Relaxed structures: Fm-3m Pt(111) on Pca21 HfO2(110)

11 cells of Pt(111) on 2 of HfO2(110), with [2-31] along [1-10]; the film is strained by +2.3% and −3.3% in the plane and +0.8% along its normal. The learned potential PET-MAD placed the film on the substrate, for up to three pairs of terminations. DFT then relaxed up to 6 Å on each side of the interface, with the rest of the substrate held and the rest of the film rigid, and the same atoms of each slab alone.

The interface (Hf40O80Pt66), relaxed in r2SCAN+rVV10:
186
Lattice="0 7.2403 0 -10.0742 0 0 0 0 44.8" pbc="T T F"
O -6.673 0.472 7.305
O -1.636 0.472 7.305
O -8.86 3.314 7.273
O -3.823 3.314 7.273
O -6.254 3.242 7.449
O -1.217 3.242 7.449
Hf -10.042 4.904 7.717
Hf -5.005 4.904 7.717
Hf -5.096 1.577 7.75
Hf -0.059 1.577 7.75
O -9.226 6.813 7.796
O -4.189 6.813 7.796
O -6.809 5.319 8.608
O -1.772 5.319 8.608
Hf -7.547 3.36 9.027
Hf -2.51 3.36 9.027
Hf -7.533 7.155 9.049
Hf -2.496 7.155 9.049
O -8.802 1.675 9.375
O -3.765 1.675 9.375
O -6.259 1.631 9.484
O -1.222 1.631 9.484
O -9.323 4.509 9.477
O -4.286 4.509 9.477
O -8.816 6.786 10.85
O -3.778 6.786 10.85
O -6.851 3.944 10.898
O -1.814 3.944 10.898
O -6.296 6.698 10.991
O -1.259 6.698 10.991
Hf -10.053 1.244 11.163
Hf -5.016 1.244 11.163
Hf -5.059 5.037 11.31
Hf -0.022 5.037 11.31
O -9.371 3.073 11.759
O -4.334 3.073 11.759
O -6.862 1.577 12.203
O -1.824 1.577 12.203
Hf -7.553 6.875 12.709
Hf -2.515 6.875 12.709
Hf -7.553 3.377 12.837
Hf -2.515 3.377 12.837
O -8.813 5.201 12.983
O -3.776 5.201 12.983
O -9.38 0.687 13.058
O -4.343 0.687 13.058
O -6.295 5.086 13.093
O -1.258 5.086 13.093
O -6.862 0.195 14.534
O -1.824 0.195 14.534
O -8.813 3.036 14.498
O -3.776 3.036 14.498
O -6.295 2.921 14.608
O -1.258 2.921 14.608
Hf -10.071 4.745 14.754
Hf -5.034 4.745 14.754
Hf -10.071 1.247 14.882
Hf -5.034 1.247 14.882
O -9.38 6.545 15.388
O -4.343 6.545 15.388
O -6.862 5.05 15.82
O -1.824 5.05 15.82
Hf -7.553 3.107 16.326
Hf -2.515 3.107 16.326
Hf -7.553 6.85 16.454
Hf -2.515 6.85 16.454
O -8.813 1.434 16.6
O -3.776 1.434 16.6
O -6.295 1.319 16.71
O -1.258 1.319 16.71
O -9.38 4.16 16.675
O -4.343 4.16 16.675
O -8.813 6.509 18.115
O -3.776 6.509 18.115
O -6.862 3.668 18.151
O -1.824 3.668 18.151
O -6.295 6.394 18.226
O -1.258 6.394 18.226
Hf -10.071 0.978 18.371
Hf -5.034 0.978 18.371
Hf -10.071 4.721 18.499
Hf -5.034 4.721 18.499
O -9.38 2.775 19.002
O -4.346 2.777 19.005
O -6.855 1.276 19.444
O -1.818 1.289 19.433
Hf -7.568 6.564 19.927
Hf -2.508 6.582 19.939
Hf -7.562 3.074 20.072
Hf -2.521 3.092 20.07
O -8.824 4.904 20.224
O -3.781 4.931 20.193
O -9.366 0.404 20.322
O -4.299 0.419 20.298
O -6.305 4.769 20.327
O -1.257 4.79 20.352
O -8.814 2.749 21.745
O -3.789 2.853 21.738
O -6.821 7.062 21.743
O -6.314 2.586 21.848
O -1.284 2.625 21.834
O -1.762 7.134 21.768
Hf -5.074 4.471 22.014
Hf -5.041 0.964 22.107
Hf -0.025 4.428 22.051
Hf -10.071 0.982 22.161
O -4.311 6.229 22.619
O -9.402 6.219 22.673
O -6.893 4.709 23.071
O -1.802 4.778 23.13
O -3.707 1.161 23.584
Hf -7.544 2.781 23.577
Hf -2.581 2.856 23.554
Hf -7.589 6.549 23.593
Hf -2.563 6.642 23.605
O -8.728 1.087 23.738
O -6.241 0.893 23.945
O -9.389 3.671 23.934
O -4.414 3.872 23.938
O -1.288 1.131 23.97
Pt -4.886 4.678 25.82
Pt -5.877 0.167 25.921
Pt -8.638 0.796 26.02
Pt -9.549 3.515 25.988
Pt -1.241 1.427 26.053
Pt -2.173 4.068 26.095
Pt -7.695 5.407 26.074
Pt -0.397 6.069 26.113
Pt -4.013 2.069 26.229
Pt -6.785 2.847 26.2
Pt -3.115 6.668 26.213
Pt -5.929 5.806 28.109
Pt -9.68 1.894 28.307
Pt -8.777 6.524 28.348
Pt -4.216 0.572 28.44
Pt -6.927 1.208 28.371
Pt -2.342 2.518 28.39
Pt -5.126 3.209 28.421
Pt -7.889 3.904 28.422
Pt -0.515 4.508 28.383
Pt -1.472 7.145 28.428
Pt -3.259 5.116 28.45
Pt -9.924 0.337 30.619
Pt -8.107 2.298 30.64
Pt -0.765 2.946 30.61
Pt -6.291 4.305 30.608
Pt -9.032 4.958 30.633
Pt -4.477 6.247 30.614
Pt -7.176 6.89 30.586
Pt -2.622 0.973 30.662
Pt -5.394 1.656 30.668
Pt -3.532 3.598 30.667
Pt -1.694 5.589 30.667
Pt -5.666 0.095 32.884
Pt -8.414 0.753 32.884
Pt -1.087 1.411 32.884
Pt -3.834 2.069 32.884
Pt -6.582 2.728 32.884
Pt -9.329 3.386 32.884
Pt -2.003 4.044 32.884
Pt -4.75 4.702 32.884
Pt -7.498 5.36 32.884
Pt -0.171 6.018 32.884
Pt -2.919 6.677 32.884
Pt -4.137 0.524 35.149
Pt -6.884 1.182 35.149
Pt -9.632 1.84 35.149
Pt -2.305 2.498 35.149
Pt -5.052 3.156 35.149
Pt -7.8 3.815 35.149
Pt -0.473 4.473 35.149
Pt -3.221 5.131 35.149
Pt -5.968 5.789 35.149
Pt -8.716 6.447 35.149
Pt -1.389 7.106 35.149
Pt -9.94 0.298 37.453
Pt -2.614 0.956 37.453
Pt -5.361 1.614 37.453
Pt -8.109 2.272 37.453
Pt -0.782 2.93 37.453
Pt -3.53 3.589 37.453
Pt -6.277 4.247 37.453
Pt -9.025 4.905 37.453
Pt -1.698 5.563 37.453
Pt -4.445 6.221 37.453
Pt -7.193 6.88 37.453

The strained slab of Fm-3m Pt(111) alone (Pt66), relaxed in r2SCAN+rVV10:
66
Lattice="0 7.2403 0 -10.0742 0 0 0 0 25.6" pbc="T T F"
Pt -5.616 0.18 7.167
Pt -8.363 0.838 7.167
Pt -1.036 1.496 7.167
Pt -3.783 2.154 7.167
Pt -6.532 2.813 7.167
Pt -9.279 3.471 7.167
Pt -1.952 4.129 7.167
Pt -4.7 4.787 7.167
Pt -7.447 5.445 7.167
Pt -0.121 6.104 7.167
Pt -2.868 6.761 7.167
Pt -4.095 0.595 9.449
Pt -6.843 1.253 9.449
Pt -9.59 1.912 9.449
Pt -2.263 2.57 9.449
Pt -5.011 3.228 9.449
Pt -7.758 3.886 9.45
Pt -0.432 4.545 9.449
Pt -3.179 5.202 9.449
Pt -5.927 5.861 9.449
Pt -8.674 6.519 9.449
Pt -1.348 7.177 9.449
Pt -9.892 0.355 11.69
Pt -2.566 1.013 11.69
Pt -5.313 1.671 11.69
Pt -8.061 2.329 11.69
Pt -0.734 2.988 11.69
Pt -3.482 3.646 11.69
Pt -6.229 4.304 11.69
Pt -8.976 4.962 11.69
Pt -1.65 5.62 11.69
Pt -4.397 6.278 11.69
Pt -7.145 6.936 11.69
Pt -5.613 0.11 13.931
Pt -8.361 0.769 13.931
Pt -1.034 1.427 13.931
Pt -3.782 2.085 13.931
Pt -6.529 2.743 13.931
Pt -9.277 3.401 13.931
Pt -1.95 4.06 13.931
Pt -4.697 4.718 13.931
Pt -7.445 5.376 13.931
Pt -0.118 6.034 13.931
Pt -2.866 6.693 13.931
Pt -4.084 0.539 16.195
Pt -6.831 1.198 16.195
Pt -9.579 1.856 16.195
Pt -2.252 2.514 16.195
Pt -5 3.172 16.195
Pt -7.747 3.83 16.195
Pt -0.421 4.489 16.195
Pt -3.168 5.147 16.195
Pt -5.916 5.805 16.195
Pt -8.663 6.463 16.195
Pt -1.336 7.121 16.195
Pt -9.888 0.313 18.5
Pt -2.561 0.972 18.5
Pt -5.308 1.63 18.5
Pt -8.056 2.288 18.5
Pt -0.729 2.946 18.5
Pt -3.477 3.604 18.5
Pt -6.224 4.263 18.5
Pt -8.972 4.921 18.5
Pt -1.645 5.579 18.5
Pt -4.393 6.237 18.5
Pt -7.14 6.895 18.5

The interface (Hf40O80Pt66), relaxed in r2SCAN+rVV10:
186
Lattice="0 7.2403 0 -10.0742 0 0 0 0 44.8" pbc="T T F"
O -7.279 5.448 6.811
O -2.242 5.448 6.811
Hf -7.733 3.586 7.577
Hf -2.696 3.586 7.577
O -8.729 1.646 7.698
O -6.272 1.599 7.696
O -3.692 1.646 7.698
O -1.235 1.599 7.696
Hf -7.48 7.216 7.745
Hf -2.443 7.216 7.745
O -9.501 4.338 7.857
O -4.464 4.338 7.857
O -8.838 6.777 9.199
O -3.801 6.777 9.199
Hf -10.068 1.331 9.321
Hf -5.031 1.331 9.321
O -6.934 4.017 9.283
O -1.897 4.017 9.283
O -6.289 6.713 9.352
O -1.252 6.713 9.352
Hf -10.07 5.002 9.639
Hf -5.033 5.002 9.639
O -9.409 3.06 10.16
O -4.372 3.06 10.16
O -6.886 1.602 10.515
O -1.849 1.602 10.515
Hf -7.582 6.926 11.097
Hf -2.545 6.926 11.097
Hf -7.568 3.368 11.228
Hf -2.531 3.368 11.228
O -9.385 0.696 11.404
O -4.348 0.696 11.404
O -8.808 5.207 11.351
O -3.771 5.207 11.351
O -6.296 5.075 11.453
O -1.259 5.075 11.453
O -6.862 0.195 12.901
O -1.824 0.195 12.901
O -8.813 3.036 12.866
O -3.776 3.036 12.866
O -6.295 2.921 12.976
O -1.258 2.921 12.976
Hf -10.071 4.745 13.122
Hf -5.034 4.745 13.122
Hf -10.071 1.247 13.249
Hf -5.034 1.247 13.249
O -9.38 6.545 13.755
O -4.343 6.545 13.755
O -6.862 5.05 14.188
O -1.824 5.05 14.188
Hf -7.553 3.107 14.694
Hf -2.515 3.107 14.694
Hf -7.553 6.85 14.822
Hf -2.515 6.85 14.822
O -8.813 1.434 14.967
O -3.776 1.434 14.967
O -9.38 4.16 15.042
O -4.343 4.16 15.042
O -6.295 1.319 15.078
O -1.258 1.319 15.078
O -6.862 3.668 16.518
O -1.824 3.668 16.518
O -8.813 6.509 16.483
O -3.776 6.509 16.483
O -6.295 6.394 16.593
O -1.258 6.394 16.593
Hf -10.071 0.978 16.739
Hf -5.034 0.978 16.739
Hf -10.071 4.721 16.867
Hf -5.034 4.721 16.867
O -9.38 2.778 17.373
O -4.343 2.778 17.373
O -6.862 1.283 17.805
O -1.824 1.283 17.805
Hf -7.553 6.581 18.311
Hf -2.515 6.581 18.311
Hf -7.553 3.083 18.439
Hf -2.515 3.083 18.439
O -8.813 4.907 18.585
O -3.776 4.907 18.585
O -9.38 0.393 18.66
O -4.343 0.393 18.66
O -6.295 4.792 18.695
O -1.258 4.792 18.695
O -8.82 2.729 20.081
O -3.762 2.741 20.121
O -6.853 7.159 20.13
O -6.28 2.623 20.19
O -1.269 2.623 20.242
O -1.857 7.142 20.162
Hf -5.033 4.449 20.335
Hf -0.007 4.434 20.341
Hf -0.024 0.944 20.461
Hf -5.017 0.966 20.477
O -9.432 6.232 20.994
O -4.378 6.249 21.038
O -6.901 4.745 21.343
O -1.851 4.75 21.427
Hf -7.551 2.827 21.94
Hf -2.501 2.863 22.044
Hf -7.536 6.539 22.055
Hf -2.525 6.529 22.139
O -8.804 1.104 22.175
O -3.755 1.133 22.234
O -6.296 1.1 22.332
O -9.441 3.784 22.255
O -4.36 3.862 22.264
O -1.273 1.052 22.38
O -6.258 6.198 23.627
O -6.958 3.489 23.701
O -8.793 6.131 23.688
O -1.208 6.13 23.739
Hf -9.994 0.488 23.81
O -3.782 6.188 23.834
Hf -5.008 0.571 23.852
O -1.858 3.508 23.872
Hf -5.23 4.439 23.963
Hf -0.017 4.411 24.017
O -9.603 2.353 24.525
O -4.548 2.511 24.497
Pt -1.909 3.679 26.262
Pt -3.676 5.717 26.334
Pt -10.031 1.817 26.444
Pt -4.602 3.014 26.448
Pt -0.956 6.323 26.402
Pt -5.53 0.433 26.536
Pt -2.745 1.054 26.499
Pt -8.218 7.039 26.519
Pt -7.327 2.429 26.565
Pt -9.085 4.476 26.587
Pt -6.41 5.086 26.576
Pt -3.357 4.182 28.627
Pt -9.806 0.227 28.72
Pt -1.512 2.234 28.681
Pt -0.638 4.84 28.74
Pt -7.029 0.895 28.833
Pt -4.254 1.548 28.796
Pt -8.855 2.87 28.833
Pt -6.083 3.532 28.799
Pt -5.15 6.165 28.814
Pt -2.457 6.804 28.759
Pt -7.93 5.516 28.879
Pt -1.229 0.689 30.987
Pt -5.793 1.991 31.031
Pt -3.034 2.668 30.988
Pt -0.322 3.309 31.01
Pt -4.862 4.612 31.024
Pt -2.151 5.28 30.998
Pt -9.498 5.935 31.04
Pt -3.953 0.028 31.057
Pt -8.577 1.308 31.054
Pt -7.631 3.956 31.068
Pt -6.696 6.601 31.052
Pt -5.497 0.443 33.278
Pt -2.75 1.101 33.278
Pt -0.003 1.759 33.278
Pt -7.329 2.417 33.278
Pt -4.582 3.075 33.278
Pt -1.834 3.733 33.278
Pt -9.161 4.392 33.278
Pt -6.413 5.05 33.278
Pt -3.666 5.708 33.278
Pt -0.918 6.366 33.278
Pt -8.245 7.025 33.278
Pt -9.774 0.213 35.542
Pt -7.027 0.871 35.542
Pt -4.279 1.53 35.542
Pt -1.532 2.188 35.542
Pt -8.858 2.846 35.542
Pt -6.111 3.504 35.542
Pt -3.364 4.162 35.542
Pt -0.616 4.821 35.542
Pt -7.943 5.479 35.542
Pt -5.195 6.137 35.542
Pt -2.448 6.795 35.542
Pt -1.223 0.645 37.847
Pt -8.55 1.304 37.847
Pt -5.802 1.962 37.847
Pt -3.055 2.62 37.847
Pt -0.307 3.278 37.847
Pt -7.634 3.936 37.847
Pt -4.886 4.595 37.847
Pt -2.139 5.253 37.847
Pt -9.466 5.911 37.847
Pt -6.718 6.569 37.847
Pt -3.971 7.228 37.847
